Relaxed structures from a DFT study of an N vacancy near the interface of Si4O5N2 on Si(001)

They can include metastable forms and reference structures, such as a clean host or a free molecule. Learned potentials proposed many of the starting structures, and made any amorphous part.

A periodic cell (H6N21O54Si154, net moment 1 μB), relaxed in HSE06:
235
Lattice="11.5491 0 0 0 11.5491 0 -0.5436 -0.5228 28.8671" pbc="T T T"
O 10.921 7.3 0.157
O 0.427 11.362 0.398
Si 10.323 11.408 0.525
Si 9.303 3.818 0.559
O 5.169 6.109 0.611
Si 2.212 3.584 0.665
Si 4.63 7.637 0.656
Si 5.195 3.249 0.819
Si 9.471 7.455 0.985
Si 2.313 7.645 1.018
Si 4.368 11.265 1.069
Si 1.845 11.374 1.307
Si 9.531 1.779 1.827
O 5.531 8.158 1.899
Si 5.468 5.25 2.012
Si 1.811 5.566 2.021
Si 9.528 9.577 1.977
Si 5.353 1.482 2.245
Si 9.369 5.517 2.207
Si 1.82 1.895 2.302
Si 1.798 9.402 2.47
Si 5.438 9.71 2.454
Si 7.525 1.71 3.28
Si 11.309 1.88 3.436
Si 7.381 5.607 3.411
Si 11.395 5.574 3.417
Si 7.589 9.667 3.425
Si 3.649 5.574 3.514
Si 11.293 9.446 3.552
Si 3.634 1.808 3.755
Si 3.625 9.543 3.888
Si 7.46 3.655 4.738
Si 7.472 7.608 4.715
Si 11.318 7.487 4.839
Si 11.341 11.458 4.799
Si 7.565 -0.055 4.853
Si 11.339 3.731 4.873
Si 3.641 3.759 4.997
Si 3.653 7.475 4.95
Si 3.602 -0.067 5.114
Si 9.462 -0.093 6.217
Si 5.619 3.695 6.241
Si 9.375 3.719 6.174
Si 1.683 7.518 6.233
Si 9.37 7.531 6.159
Si 5.622 7.554 6.212
Si 1.625 -0.098 6.294
Si 5.636 -0.11 6.25
Si 1.684 3.721 6.285
Si 9.424 9.485 7.523
Si 1.688 1.802 7.639
Si 5.606 1.784 7.612
Si 9.434 1.81 7.585
Si 1.688 5.64 7.641
Si 5.63 5.636 7.586
Si 9.382 5.636 7.567
Si 1.679 9.479 7.555
Si 5.597 9.488 7.568
Si 3.656 1.766 8.932
Si 3.67 5.641 8.936
Si 3.626 9.502 8.88
Si 7.52 9.498 8.921
Si 11.332 9.491 8.922
Si 7.518 1.772 8.957
Si 11.335 1.797 8.984
Si 7.509 5.638 8.981
Si 11.304 5.643 8.97
Si -0.195 -0.152 10.324
Si 3.642 -0.159 10.288
Si 7.508 -0.151 10.327
Si 3.666 3.685 10.274
Si 7.505 3.687 10.296
Si 11.347 3.705 10.324
Si 3.64 7.607 10.266
Si 7.515 7.596 10.296
Si 11.348 7.602 10.298
Si 9.414 3.65 11.64
Si 1.755 3.668 11.647
Si 5.58 3.689 11.639
Si 9.44 7.621 11.648
Si 5.565 7.672 11.616
Si 1.749 -0.163 11.691
Si 5.549 -0.153 11.666
Si 9.438 -0.147 11.692
Si 1.73 7.57 11.664
Si 9.466 5.625 12.85
Si 5.525 5.704 12.845
Si 5.552 1.763 13.022
Si 1.747 5.598 12.968
Si 1.737 1.762 13.063
Si 9.43 1.765 13.066
Si 1.794 9.471 13.085
Si 5.604 9.531 13.116
Si 9.433 9.506 13.086
Si 7.5 5.783 14.041
Si -0.223 5.449 14.246
Si 3.69 5.678 14.308
Si -0.192 1.714 14.44
Si 7.469 1.727 14.386
Si 3.666 1.815 14.437
Si -0.162 9.43 14.399
Si 3.705 9.461 14.529
Si 7.544 9.631 14.52
Si 7.322 3.866 15.282
Si -0.128 7.373 15.523
Si 7.523 7.55 15.588
Si 3.61 3.813 15.739
Si -0.187 -0.229 15.808
Si 3.732 -0.098 15.813
Si -0.27 3.623 15.821
Si 3.739 7.472 15.87
Si 7.62 -0.012 16.056
Si 9.067 3.867 16.736
Si 5.621 4.444 16.797
Si 9.484 7.084 16.765
Si 1.687 6.88 16.913
Si 1.747 0.188 17.016
H 1.727 1.687 17.016
Si 1.696 4.378 17.04
Si 5.785 6.794 16.952
Si 5.581 -0.041 17.303
N 9.301 5.431 17.402
Si 9.681 -0.041 17.476
O 8.305 2.761 17.76
O 1.388 7.837 18.221
O 5.369 10.113 18.2
O 6.042 3.941 18.338
N 5.658 1.342 18.414
N 9.772 7.635 18.402
O 10.243 1.107 18.536
O 1.964 3.711 18.522
O 6.304 6.967 18.505
O 9.472 10.23 18.452
Si 6.909 2.593 18.593
Si 9.719 6.01 18.934
Si 1.856 -0.055 19.349
O 11.151 5.454 19.448
Si 9.397 8.935 19.415
O 3.43 8.666 19.549
Si 4.437 9.941 19.541
N 3.572 -0.103 19.599
Si 1.826 8.37 19.674
Si 4.55 1.321 19.77
N 1.056 1.483 19.934
Si 7.163 7.052 19.88
Si 10.882 1.307 20.032
Si 1.925 3.038 19.997
N 7.814 8.659 20.015
N 1.208 9.986 20.044
O 7.42 2.298 20.09
N 8.511 5.914 20.114
N 3.489 2.53 20.525
O 1.381 7.099 20.667
O 10.395 9.023 20.745
O 7.554 -0.311 20.832
Si 0.47 5.702 20.8
O 5.418 9.701 20.8
O 10.635 -0.019 20.909
O 10.164 2.475 20.9
O 1.343 4.293 20.948
H 6.169 6.818 20.93
Si 7.018 9.731 21.069
Si 7.05 1.185 21.229
Si -0.075 10.182 21.174
N 5.368 1.181 21.327
Si 9.052 5.628 21.714
Si 3.87 1.643 22.03
N 10.783 5.862 22.019
H 2.907 0.539 22.055
O 8.67 4.142 22.216
Si 9.274 2.651 22.266
O 7.997 1.658 22.45
O 8.132 6.671 22.533
O 7.304 9.237 22.596
O 0.569 10.356 22.666
O 5.671 7.35 23.337
Si 7.248 7.775 23.288
O 3.893 2.124 23.587
O 10.192 2.41 23.564
H 1.31 4.729 23.736
Si 10.995 6.144 23.71
O 10.857 7.726 24.073
Si 1.062 10.877 24.148
O 2.567 -0.064 24.335
H 7.112 4.356 24.344
N 0.885 5.441 24.314
O 3.273 8.045 24.337
O 9.679 5.52 24.442
O 0.118 0.547 24.621
Si 4.752 7.452 24.662
Si 3.621 1.075 24.838
Si 10.547 1.656 24.944
N 7.878 7.72 24.878
N 0.955 9.465 25.114
O 5.023 0.341 25.196
N 7.153 4.927 25.175
Si 8.421 6.071 25.301
Si 10.984 8.732 25.34
O 4.641 5.981 25.367
O 9.88 9.896 25.434
Si 2.259 8.469 25.548
O 9.293 0.902 25.631
N 5.435 8.573 25.76
N 7.371 10.539 25.906
O 11.056 2.781 25.974
Si 1.373 5.527 25.967
Si 7.113 8.819 25.968
O 3.118 1.918 26.123
Si 5.778 5.12 26.174
O 1.865 7.047 26.224
Si 8.986 10.986 26.239
Si 6.024 -0.063 26.412
O 2.489 4.429 26.375
O 10.954 7.898 26.717
O 3.021 9.347 26.668
N 5.125 3.661 26.808
N 8.907 6.173 26.923
Si 3.432 3.27 27.008
N 0.03 5.245 27.017
Si 4.546 9.12 27.108
O 6.5 1.272 27.191
Si -0.383 3.606 27.354
O 6.335 6.029 27.409
Si 10.491 6.51 27.425
O 7.49 8.399 27.496
O 5.205 10.555 27.488
O 9.278 10.959 27.84
Si 6.087 2.685 27.906
Si 7.658 6.819 27.915
O 0.714 2.831 28.237
O 9.879 3.579 28.297
O 4.55 8.012 28.265
O 7.43 3.369 28.48
H 1.197 7.39 28.556
N 3.195 2.99 28.722

A periodic cell (H6N21O54Si154, charge -1), relaxed in HSE06:
235
Lattice="11.5491 0 0 0 11.5491 0 -0.5436 -0.5228 28.8671" pbc="T T T"
O 10.922 7.321 0.163
O 0.444 11.36 0.425
Si 10.348 11.404 0.536
Si 9.306 3.816 0.563
O 5.166 6.135 0.626
Si 4.638 7.67 0.647
Si 2.22 3.575 0.681
Si 5.207 3.229 0.831
Si 4.339 11.278 0.901
Si 9.469 7.471 0.993
Si 2.32 7.666 1.04
Si 1.883 11.371 1.348
Si 9.519 1.774 1.832
O 5.554 8.24 1.848
Si 5.46 5.252 2.008
Si 1.815 5.572 2.02
Si 9.497 9.59 1.993
Si 5.314 1.423 2.205
Si 9.363 5.523 2.205
Si 1.809 1.895 2.327
Si 5.35 9.795 2.421
Si 1.77 9.402 2.507
Si 7.482 1.705 3.261
Si 11.297 1.888 3.441
Si 7.369 5.616 3.408
Si 11.391 5.577 3.416
Si 7.517 9.687 3.407
Si 3.643 5.567 3.521
Si 11.262 9.437 3.566
Si 3.642 1.81 3.751
Si 3.611 9.505 3.9
Si 7.437 3.651 4.723
Si 7.444 7.625 4.702
Si 7.551 -0.05 4.849
Si 11.326 11.459 4.799
Si 11.315 3.735 4.876
Si 11.29 7.483 4.85
Si 3.619 3.752 4.999
Si 3.624 7.455 4.969
Si 3.592 -0.081 5.093
Si 5.619 -0.111 6.242
Si 9.446 -0.091 6.214
Si 5.601 3.697 6.236
Si 9.349 3.723 6.171
Si 1.657 7.504 6.244
Si 5.603 7.547 6.211
Si 9.338 7.528 6.158
Si 1.62 -0.101 6.284
Si 1.663 3.724 6.287
Si 1.665 9.477 7.549
Si 9.408 9.484 7.519
Si 1.674 1.799 7.632
Si 5.591 1.783 7.604
Si 9.418 1.812 7.581
Si 5.614 5.633 7.588
Si 9.352 5.636 7.569
Si 5.583 9.487 7.561
Si 1.658 5.633 7.651
Si 3.642 1.765 8.926
Si 3.651 5.638 8.934
Si 3.613 9.5 8.875
Si 7.504 9.495 8.918
Si 11.318 9.49 8.917
Si 7.502 1.771 8.953
Si 11.321 1.795 8.979
Si 7.487 5.634 8.989
Si 11.276 5.638 8.975
Si 3.63 -0.161 10.283
Si 7.495 -0.153 10.323
Si 11.341 -0.154 10.319
Si 3.652 3.682 10.272
Si 7.49 3.681 10.298
Si 11.329 3.7 10.325
Si 3.627 7.605 10.262
Si 7.5 7.596 10.296
Si 11.333 7.6 10.295
Si 9.4 3.643 11.642
Si 1.741 3.666 11.645
Si 5.566 3.686 11.639
Si 9.427 7.62 11.646
Si 5.551 7.671 11.614
Si 1.738 -0.165 11.687
Si 5.538 -0.155 11.663
Si 9.425 -0.15 11.689
Si 1.718 7.568 11.661
Si 9.457 5.622 12.847
Si 5.516 5.702 12.843
Si 5.543 1.76 13.021
Si 1.739 5.596 12.965
Si 1.727 1.759 13.059
Si 9.419 1.76 13.067
Si 1.785 9.47 13.081
Si 5.594 9.53 13.114
Si 9.424 9.504 13.084
Si 7.492 5.781 14.039
Si -0.231 5.448 14.242
Si 3.684 5.677 14.306
Si -0.2 1.71 14.437
Si 7.46 1.724 14.387
Si 3.656 1.813 14.436
Si -0.17 9.428 14.396
Si 3.696 9.459 14.528
Si 7.535 9.628 14.519
Si 7.317 3.865 15.282
Si -0.132 7.372 15.52
Si 7.519 7.547 15.589
Si 3.606 3.811 15.737
Si -0.191 -0.232 15.807
Si 3.728 -0.1 15.812
Si -0.274 3.621 15.816
Si 3.736 7.469 15.871
Si 7.617 -0.015 16.054
Si 9.066 3.867 16.732
Si 5.617 4.441 16.798
Si 9.484 7.084 16.765
Si 1.684 6.878 16.909
Si 1.743 0.184 17.015
H 1.721 1.683 17.018
Si 1.692 4.376 17.035
Si 5.785 6.791 16.955
Si 5.58 -0.044 17.297
N 9.304 5.43 17.402
Si 9.68 -0.043 17.476
O 8.306 2.76 17.758
O 1.388 7.835 18.22
O 5.372 10.109 18.196
O 6.041 3.937 18.339
N 5.66 1.338 18.41
N 9.778 7.634 18.402
O 10.243 1.106 18.537
O 1.961 3.706 18.517
O 6.312 6.96 18.507
O 9.475 10.228 18.455
Si 6.911 2.589 18.59
Si 9.727 6.007 18.933
Si 1.86 -0.059 19.346
O 11.161 5.454 19.446
Si 9.403 8.932 19.418
O 3.434 8.663 19.543
Si 4.441 9.937 19.537
N 3.576 -0.107 19.595
Si 1.83 8.367 19.671
Si 4.554 1.317 19.766
N 1.059 1.479 19.932
Si 7.173 7.044 19.882
Si 10.885 1.304 20.031
Si 1.929 3.034 19.991
N 7.82 8.655 20.015
N 1.213 9.982 20.042
O 7.425 2.293 20.086
N 8.523 5.907 20.113
N 3.495 2.529 20.515
O 1.391 7.095 20.665
O 10.403 9.021 20.746
O 7.556 -0.315 20.831
Si 0.478 5.698 20.801
O 5.422 9.697 20.795
O 10.637 -0.024 20.904
O 10.171 2.471 20.903
O 1.351 4.288 20.942
H 6.178 6.809 20.929
Si 7.022 9.726 21.069
Si 7.055 1.182 21.228
Si -0.067 10.182 21.177
N 5.373 1.181 21.322
Si 9.066 5.624 21.716
H 2.914 0.542 22.046
Si 3.874 1.647 22.026
N 10.797 5.856 22.021
O 8.679 4.138 22.215
Si 9.284 2.647 22.272
O 8.004 1.655 22.446
O 8.148 6.677 22.519
O 7.308 9.233 22.593
O 0.584 10.37 22.661
O 5.691 7.329 23.327
Si 7.262 7.769 23.289
O 3.892 2.14 23.575
O 10.203 2.405 23.567
Si 11.011 6.139 23.717
H 1.299 4.694 23.767
O 10.882 7.721 24.071
Si 1.087 10.883 24.148
O 2.593 -0.057 24.325
H 7.127 4.357 24.349
N 0.899 5.437 24.322
O 3.293 8.026 24.319
O 9.687 5.519 24.434
O 0.15 0.561 24.617
Si 4.774 7.441 24.658
Si 3.644 1.086 24.833
N 7.902 7.72 24.87
Si 10.575 1.664 24.954
N 0.983 9.463 25.096
O 5.063 0.37 25.153
N 7.17 4.927 25.181
Si 8.436 6.073 25.307
Si 11.015 8.731 25.337
O 4.659 5.971 25.361
O 9.924 9.905 25.422
Si 2.29 8.471 25.534
O 9.333 0.906 25.648
N 5.457 8.569 25.737
N 7.419 10.544 25.857
O -0.468 2.8 25.971
Si 1.389 5.532 25.98
Si 7.129 8.828 25.953
O 3.137 1.924 26.117
Si 5.792 5.117 26.182
O 1.883 7.055 26.217
Si 9.023 10.981 26.241
Si 6.074 -0.049 26.362
O 2.5 4.428 26.381
O 3.054 9.374 26.624
O 10.975 7.902 26.714
N 5.135 3.662 26.813
N 8.924 6.183 26.925
Si 3.444 3.27 27.023
N 0.044 5.254 27.029
O 6.54 1.288 27.147
Si 4.57 9.132 27.098
Si -0.369 3.613 27.366
O 6.356 6.029 27.408
Si 10.506 6.522 27.436
O 5.29 10.544 27.413
O 7.507 8.408 27.48
O 9.303 10.941 27.841
Si 6.097 2.672 27.906
Si 7.67 6.831 27.915
O 0.727 2.834 28.242
O 4.54 7.961 28.19
O 9.884 3.577 28.295
O 7.436 3.369 28.479
H 1.199 7.394 28.576
N 3.205 2.991 28.73

A periodic cell (H12N43O108Si308, charge +1), relaxed in HSE06:
471
Lattice="11.5491 11.5491 0 -11.5491 11.5491 0 -0.5436 -0.5228 28.8671" pbc="T T T"
O -0.638 18.82 0.147
O -0.627 7.278 0.168
O -8.253 11.322 0.341
O -11.167 11.357 0.318
O 0.363 11.372 0.398
Si -1.297 11.422 0.543
Si 10.29 11.411 0.505
Si -2.252 3.809 0.561
O 5.192 6.107 0.607
Si -6.612 11.247 0.63
Si -2.256 15.383 0.566
O 5.148 17.54 0.629
Si 2.195 3.574 0.66
Si -6.962 7.509 0.681
Si 4.622 7.619 0.677
Si 2.196 15.131 0.659
Si 5.169 14.75 0.817
Si -6.37 14.861 0.826
Si -2.073 7.436 1
Si 2.308 7.606 1.004
Si -2.079 18.99 0.979
Si 2.284 19.131 1.034
Si -9.712 11.356 1.129
Si 4.416 11.19 1.233
Si 1.75 11.364 1.289
Si -2.014 13.346 1.837
Si 9.552 13.323 1.827
O -5.991 8.06 1.864
Si 1.804 5.546 2.026
O 5.52 8.1 1.951
Si -2.012 9.562 1.979
Si -6.074 16.82 2.032
Si 1.796 17.079 2.05
Si -1.974 21.112 1.964
Si -6.079 13.024 2.13
Si 5.467 16.725 2.051
Si 1.834 1.836 2.238
Si -2.17 5.499 2.216
Si -2.171 17.067 2.218
Si -6.02 9.654 2.297
Si 5.41 13.008 2.293
Si 1.839 13.434 2.284
Si 1.809 9.387 2.426
Si 5.608 9.655 2.445
Si 1.821 20.974 2.386
Si -3.989 13.271 3.277
Si 7.581 13.255 3.304
Si -0.201 1.856 3.42
Si -4.156 5.58 3.419
Si -0.147 5.561 3.422
Si -3.944 9.641 3.406
Si -0.221 13.415 3.43
Si -4.152 17.147 3.422
Si -0.155 17.109 3.434
Si 3.655 5.579 3.504
Si -0.237 9.449 3.54
Si 7.701 9.631 3.465
Si 3.651 17.113 3.524
Si -0.201 20.998 3.528
Si -7.858 13.283 3.636
Si -7.861 9.573 3.749
Si 3.662 9.63 3.816
Si 3.641 13.352 3.756
Si -4.057 7.593 4.708
Si 7.518 7.582 4.74
Si -4.061 15.198 4.746
Si -0.204 7.486 4.825
Si 11.363 11.447 4.792
Si -3.976 11.48 4.825
Si -0.193 11.451 4.798
Si 7.493 15.194 4.758
Si -0.191 19.043 4.825
Si -0.174 3.706 4.86
Si 3.695 3.699 4.916
Si 3.699 7.519 4.889
Si 7.593 11.482 4.863
Si -0.184 15.263 4.878
Si 3.699 19.071 4.881
Si 3.664 15.306 5.003
Si -7.91 11.457 5.057
Si 3.619 11.499 5.132
Si -2.153 7.527 6.145
Si -2.133 3.703 6.173
Si 1.743 3.69 6.237
Si 1.727 7.544 6.195
Si -5.911 7.556 6.192
Si 5.643 7.565 6.198
Si -5.897 11.429 6.228
Si -2.083 11.444 6.2
Si 9.491 11.446 6.22
Si -5.914 15.228 6.221
Si 5.642 15.232 6.245
Si -2.147 15.25 6.176
Si -2.127 19.074 6.163
Si 1.737 19.085 6.196
Si -9.882 11.439 6.259
Si 1.635 11.446 6.298
Si 5.66 11.433 6.255
Si 1.708 15.258 6.288
Si -2.111 9.478 7.513
Si 9.448 9.478 7.526
Si 1.709 21.029 7.539
Si 1.723 1.787 7.614
Si -5.902 5.637 7.572
Si -2.133 5.63 7.551
Si 1.745 5.631 7.582
Si -5.934 9.484 7.556
Si 1.698 9.476 7.555
Si 5.614 9.484 7.571
Si -5.929 13.321 7.597
Si -2.102 13.343 7.58
Si 1.706 13.345 7.644
Si 5.625 13.326 7.617
Si 9.46 13.349 7.586
Si -5.909 17.179 7.56
Si -2.129 17.174 7.561
Si 1.729 17.2 7.613
Si -0.196 5.639 8.929
Si 3.693 5.637 8.922
Si -7.901 9.499 8.873
Si -4.014 9.494 8.913
Si -0.204 9.486 8.913
Si 3.643 9.499 8.881
Si 7.54 9.494 8.92
Si -7.873 13.306 8.923
Si -4.021 13.312 8.947
Si 3.673 13.307 8.934
Si 3.694 17.188 8.93
Si -0.187 21.039 8.912
Si -0.18 1.788 8.967
Si -4.015 5.637 8.96
Si -0.202 13.336 8.979
Si 7.54 13.316 8.956
Si -4.022 17.185 8.955
Si -0.205 17.192 8.954
Si -0.172 -0.155 10.316
Si -4.026 3.689 10.283
Si -0.171 3.705 10.298
Si -7.891 7.605 10.26
Si -4.018 7.59 10.286
Si -0.179 7.59 10.279
Si 3.655 7.599 10.259
Si 7.528 7.587 10.286
Si -7.891 11.385 10.284
Si -4.029 11.393 10.322
Si -0.182 11.39 10.32
Si 3.656 11.385 10.291
Si 7.525 11.395 10.327
Si -7.867 15.229 10.262
Si -4.031 15.235 10.277
Si 3.682 15.232 10.27
Si -0.18 15.253 10.31
Si -0.179 19.149 10.287
Si -2.109 3.652 11.617
Si 1.772 3.665 11.637
Si -2.089 7.613 11.633
Si -5.967 7.669 11.61
Si 5.579 7.666 11.61
Si -5.953 15.237 11.627
Si -2.119 15.201 11.621
Si 1.77 15.212 11.641
Si 5.599 15.238 11.63
Si -2.093 19.167 11.634
Si 1.743 7.564 11.656
Si -9.784 11.383 11.687
Si -5.986 11.393 11.662
Si -2.1 11.397 11.687
Si 1.758 11.381 11.689
Si 5.565 11.394 11.664
Si 9.458 11.401 11.684
Si 1.746 19.116 11.658
Si -2.066 5.62 12.84
Si -6.01 5.701 12.84
Si 5.536 5.698 12.84
Si -2.07 17.172 12.838
Si 1.757 5.593 12.961
Si -5.986 13.312 13.015
Si 5.565 13.313 13.016
Si 1.757 17.144 12.962
Si -2.102 1.769 13.053
Si 1.748 1.761 13.057
Si -9.746 9.468 13.08
Si -5.934 9.529 13.112
Si -2.104 9.498 13.078
Si 1.799 9.465 13.08
Si 5.614 9.528 13.11
Si 9.446 9.503 13.077
Si -2.109 13.315 13.054
Si 1.746 13.308 13.059
Si -4.034 5.78 14.031
Si -4.037 17.329 14.029
Si -0.211 5.444 14.244
Si -0.214 16.996 14.239
Si 3.696 5.676 14.302
Si 3.699 17.227 14.3
Si -0.181 1.715 14.435
Si -0.154 9.423 14.397
Si -4.07 13.278 14.377
Si -0.186 13.261 14.434
Si 7.483 13.281 14.375
Si -7.875 13.366 14.432
Si 3.674 13.365 14.431
Si -0.152 20.976 14.394
Si -7.836 9.462 14.525
Si 3.711 9.46 14.522
Si -3.996 9.628 14.516
Si 7.554 9.632 14.511
Si -4.221 3.868 15.275
Si -4.224 15.416 15.274
Si -0.124 7.366 15.526
Si -0.123 18.918 15.519
Si -4.018 7.544 15.581
Si 7.529 7.548 15.575
Si 3.607 3.813 15.738
Si 3.607 15.363 15.733
Si -0.266 3.62 15.826
Si -11.733 11.32 15.803
Si -0.189 11.318 15.803
Si -7.817 11.454 15.811
Si 3.732 11.452 15.807
Si -0.271 15.17 15.817
Si -7.806 7.471 15.864
Si 3.74 7.471 15.863
Si 7.62 11.541 16.049
Si -3.933 11.541 16.054
Si -2.483 3.864 16.738
Si -2.487 15.414 16.735
Si -2.064 7.077 16.768
Si -5.929 15.996 16.786
Si 5.62 15.995 16.785
Si -2.064 18.633 16.759
Si -5.762 6.795 16.943
Si 5.786 6.798 16.936
Si 1.692 6.877 16.916
Si 1.692 18.429 16.909
Si -9.803 11.744 17.014
Si 1.744 11.739 17.01
H -9.824 13.243 17.005
H 1.725 13.239 17.004
Si 1.694 15.928 17.038
Si 1.701 4.374 17.055
Si -5.976 11.516 17.309
Si 5.577 11.512 17.299
N -2.256 5.427 17.412
N -2.256 16.981 17.399
Si -1.875 11.509 17.47
Si 9.679 11.514 17.468
O -3.252 2.754 17.754
O -3.253 14.309 17.758
O 1.387 7.834 18.222
O -6.19 10.121 18.206
O 5.361 10.118 18.197
O 1.391 19.385 18.217
O -5.51 15.499 18.329
O 6.039 15.495 18.326
N -1.791 7.634 18.403
O -2.086 10.229 18.444
O 9.466 10.235 18.442
N -5.906 12.9 18.421
N 5.649 12.895 18.412
N -1.789 19.188 18.395
O -1.306 1.112 18.53
O 1.979 3.714 18.541
O -5.252 6.972 18.498
O 6.297 6.979 18.489
O -1.313 12.655 18.534
O 1.963 15.263 18.522
Si -4.65 14.148 18.593
Si 6.901 14.145 18.588
Si -1.851 6.012 18.946
Si -1.848 17.564 18.932
Si -9.703 11.503 19.35
Si 1.846 11.499 19.345
Si -2.166 8.938 19.411
O -0.418 17.007 19.448
Si -2.163 20.491 19.406
O -0.42 5.457 19.464
Si -7.122 9.948 19.549
Si 4.428 9.947 19.538
O -8.128 8.673 19.558
O 3.421 8.672 19.552
N -7.989 11.452 19.607
N 3.561 11.451 19.595
Si 1.817 8.373 19.675
Si 1.816 19.923 19.672
Si -7.012 12.876 19.786
Si 4.539 12.875 19.768
N 1.047 1.492 19.939
Si -4.407 7.065 19.881
N 1.045 13.038 19.931
Si -4.404 18.617 19.87
Si -0.677 1.316 20.031
Si 1.922 3.044 20.02
N -3.749 8.667 20.016
N 7.802 8.672 20.006
N -10.355 9.991 20.035
N 1.197 9.99 20.041
Si -0.678 12.86 20.032
Si 1.913 14.593 19.998
N -3.06 5.931 20.128
O -4.142 13.855 20.091
O 7.407 13.857 20.088
N -3.06 17.478 20.11
N 3.476 14.081 20.531
N -8.069 14.075 20.567
O 1.364 7.107 20.673
O -1.168 9.025 20.74
O 1.36 18.655 20.666
O -1.168 20.577 20.738
Si 0.449 5.712 20.814
O -6.139 9.709 20.807
O 5.409 9.712 20.798
O -3.994 11.242 20.826
O 7.548 11.248 20.831
Si 0.448 17.257 20.8
O -1.401 2.482 20.899
H -5.405 6.838 20.93
H 6.146 6.841 20.916
O -0.921 11.534 20.912
O 10.622 11.537 20.905
O -1.396 14.026 20.903
O 1.324 15.848 20.946
O 1.325 4.303 20.962
Si -4.538 9.739 21.073
Si 7.01 9.742 21.063
Si -0.089 10.181 21.169
Si -4.505 12.734 21.226
Si 7.039 12.742 21.226
Si -0.089 21.736 21.166
N -6.184 12.716 21.332
N 5.358 12.732 21.325
Si -2.525 5.651 21.731
Si -2.529 17.187 21.712
N -0.791 5.89 22.032
Si 3.86 13.185 22.032
N -0.795 17.42 22.016
H -8.649 12.071 22.082
H 2.9 12.078 22.058
Si -7.67 13.161 22.066
O -2.895 4.158 22.221
O -2.906 15.697 22.204
Si -2.294 2.666 22.261
Si -2.296 14.21 22.261
O -3.564 13.208 22.449
O 7.98 13.221 22.449
O -3.462 18.218 22.541
O -3.45 6.685 22.567
O 7.295 9.245 22.592
O -4.249 9.255 22.605
O 0.547 10.336 22.668
O -10.995 10.353 22.658
Si -4.324 7.805 23.321
Si 7.213 7.788 23.289
O -5.905 7.403 23.382
O 5.625 7.401 23.35
O -1.382 2.424 23.565
O -7.589 13.585 23.641
O 3.886 13.652 23.596
O -1.393 13.981 23.574
H 1.287 4.779 23.725
Si -0.588 6.177 23.721
H 1.27 16.269 23.712
Si -0.587 17.692 23.707
O -0.744 7.758 24.093
Si -10.525 10.872 24.147
Si 1.01 10.876 24.149
O -0.737 19.27 24.081
N 0.858 5.476 24.317
O -8.306 8.061 24.349
O 2.51 11.493 24.344
H -4.469 15.899 24.341
N 0.853 16.976 24.3
H -4.472 4.383 24.35
O 3.228 8.089 24.367
O -9.026 11.48 24.362
O -1.904 17.067 24.438
O -1.899 5.547 24.46
O 0.065 0.532 24.61
O 0.043 12.079 24.607
Si -6.828 7.489 24.706
Si 4.707 7.488 24.676
Si 3.578 12.615 24.845
Si -1.04 1.652 24.936
N -3.719 7.747 24.926
Si -7.958 12.584 24.909
Si -1.064 13.197 24.941
N -3.719 19.274 24.887
N 0.904 21.012 25.113
N -4.426 4.942 25.189
N 0.897 9.487 25.15
O 4.955 11.853 25.245
N -4.435 16.486 25.161
Si -3.161 6.091 25.318
Si -3.163 17.623 25.293
Si -0.613 20.281 25.344
O -6.928 6.01 25.401
O 4.604 6.01 25.366
Si -0.63 8.755 25.368
O 9.819 9.889 25.449
O -6.636 11.806 25.428
Si -9.34 8.469 25.547
O -1.754 9.903 25.482
Si 2.204 8.492 25.577
O -2.333 12.455 25.621
O 9.244 12.453 25.62
N -6.169 8.604 25.84
N 5.389 8.595 25.799
N 7.308 10.538 25.94
O -0.515 2.765 25.974
Si 1.345 5.543 25.968
Si -4.491 8.825 26.045
Si 7.075 8.817 25.988
O -0.526 14.294 25.988
Si 1.344 17.065 25.951
N -4.278 10.547 26.05
O -8.499 13.5 26.129
O 3.081 13.47 26.125
Si -5.797 5.13 26.192
O 1.824 7.064 26.245
Si 8.93 10.995 26.238
Si -5.806 16.687 26.159
O 1.811 18.588 26.204
Si -2.65 11.009 26.271
O 2.472 4.462 26.384
O 2.467 15.98 26.386
Si 5.963 11.477 26.459
O -0.638 7.906 26.739
O -8.592 9.327 26.68
O 2.969 9.347 26.721
Si -5.631 11.455 26.666
O -0.635 19.446 26.723
N -6.449 15.226 26.799
N 5.102 15.21 26.817
N -2.67 6.166 26.942
N -2.672 17.714 26.917
N 0.001 5.243 27.011
Si -8.144 14.839 27.006
Si 3.41 14.816 27.006
N -0.002 16.779 26.997
Si 4.499 9.128 27.143
Si -7.094 9.073 27.195
O 6.462 12.815 27.213
Si -0.406 3.602 27.342
O -5.09 12.836 27.322
Si -0.408 15.144 27.347
Si -1.083 6.505 27.43
O -5.247 17.596 27.395
Si -1.083 18.046 27.41
O -5.236 6.005 27.45
O 7.467 8.396 27.513
O -4.097 8.372 27.56
O 5.121 10.578 27.58
O 9.201 10.981 27.842
Si -3.91 6.792 27.95
N -6.462 10.522 27.893
O -2.323 11.015 27.867
Si 6.065 14.237 27.913
Si -5.484 14.298 27.934
Si -3.912 18.36 27.913
O 0.695 2.842 28.234
O 0.694 14.381 28.239
O -1.699 3.564 28.279
O -7.157 7.868 28.254
O 4.537 8.053 28.331
O -1.687 15.122 28.299
O -4.147 3.359 28.512
H 1.203 7.375 28.545
O -4.134 14.978 28.5
H 1.223 18.826 28.541
N 3.177 14.507 28.724
N -8.369 14.563 28.725
